Relaxed structures: Ti5In3

One point defect at a time was put into Ti5In3: Ti vacancy (8-fold site); N interstitial. The perfect cell has 32 atoms. Its lattice was held, and the atoms relaxed.

Ti5In3 (P63/mcm), relaxed in r2SCAN+SOC:
{"group": "P6_3/mcm", "cell": {"a": 8.05, "c": 5.449}, "sites": [["In", "6g", 0, 0.396, 0.75], ["Ti", "4d", "1/3", "2/3", 0], ["Ti", "6g", 0, 0.2275, 0.25]]}

A neutral Ti vacancy (8-fold site) in Ti5In3 (P63/mcm), 32-atom cell, relaxed in r2SCAN:
{"group": "P312", "cell": {"a": 8.055, "c": 10.893}, "sites": [["In", "6l", 0.0232, 0.4159, 0.8841], ["In", "6l", 0.3986, 0.006, 0.3738], ["Ti", "1d", "1/3", "2/3", 0.5], ["Ti", "1e", "2/3", "1/3", 0], ["Ti", "1f", "2/3", "1/3", 0.5], ["Ti", "2h", "1/3", "2/3", 0.2636], ["Ti", "2i", "2/3", "1/3", 0.2387], ["Ti", "6l", 0.0018, 0.2304, 0.6274], ["Ti", "6l", 0.223, 0.016, 0.1262]]}

A neutral Ti vacancy (8-fold site) in Ti5In3 (P63/mcm), 32-atom cell, relaxed in PBEsol:
{"group": "P312", "cell": {"a": 7.999, "c": 10.756}, "sites": [["In", "6l", 0.027, 0.4181, 0.8847], ["In", "6l", 0.3998, 0.0081, 0.3737], ["Ti", "1d", "1/3", "2/3", 0.5], ["Ti", "1e", "2/3", "1/3", 0], ["Ti", "1f", "2/3", "1/3", 0.5], ["Ti", "2h", "1/3", "2/3", 0.2687], ["Ti", "2i", "2/3", "1/3", 0.2353], ["Ti", "6l", 0.0027, 0.2303, 0.6282], ["Ti", "6l", 0.2206, 0.0166, 0.1267]]}

A neutral Ti vacancy (8-fold site) in Ti5In3 (P63/mcm), 32-atom cell, relaxed in r2SCAN+SOC:
{"group": "P312", "cell": {"a": 8.05, "c": 10.899}, "sites": [["In", "6l", 0.3274, 0.0593, 0.3738], ["In", "6l", 0.3563, 0.0825, 0.884], ["Ti", "1a", 0, 0, 0], ["Ti", "1b", 0, 0, 0.5], ["Ti", "1f", "2/3", "1/3", 0.5], ["Ti", "2g", 0, 0, 0.2388], ["Ti", "2i", "2/3", "1/3", 0.2633], ["Ti", "6l", 0.1029, 0.438, 0.6272], ["Ti", "6l", 0.1262, 0.4435, 0.1261]]}

A neutral N interstitial in Ti5In3 (P63/mcm), 32-atom cell, relaxed in r2SCAN:
{"group": "P-31m", "cell": {"a": 8.055, "c": 10.893}, "sites": [["In", "6k", 0, 0.3944, 0.1257], ["In", "6k", 0, 0.4014, 0.6272], ["N", "1b", 0, 0, 0.5], ["Ti", "2c", "1/3", "2/3", 0], ["Ti", "2d", "1/3", "2/3", 0.5], ["Ti", "4h", "1/3", "2/3", 0.246], ["Ti", "6k", 0, 0.2158, 0.3829], ["Ti", "6k", 0, 0.2284, 0.8752]]}

A neutral N interstitial in Ti5In3 (P63/mcm), 32-atom cell, relaxed in PBEsol:
{"group": "P-31m", "cell": {"a": 7.999, "c": 10.756}, "sites": [["In", "6k", 0, 0.3946, 0.1257], ["In", "6k", 0, 0.4013, 0.627], ["N", "1b", 0, 0, 0.5], ["Ti", "2c", "1/3", "2/3", 0], ["Ti", "2d", "1/3", "2/3", 0.5], ["Ti", "4h", "1/3", "2/3", 0.2461], ["Ti", "6k", 0, 0.2151, 0.3822], ["Ti", "6k", 0, 0.2278, 0.8752]]}

A neutral N interstitial in Ti5In3 (P63/mcm), 32-atom cell, relaxed in r2SCAN+SOC:
{"group": "P-31m", "cell": {"a": 8.05, "c": 10.899}, "sites": [["In", "6k", 0, 0.3944, 0.1256], ["In", "6k", 0, 0.4014, 0.6273], ["N", "1b", 0, 0, 0.5], ["Ti", "2c", "1/3", "2/3", 0], ["Ti", "2d", "1/3", "2/3", 0.5], ["Ti", "4h", "1/3", "2/3", 0.246], ["Ti", "6k", 0, 0.2159, 0.3829], ["Ti", "6k", 0, 0.2286, 0.8752]]}
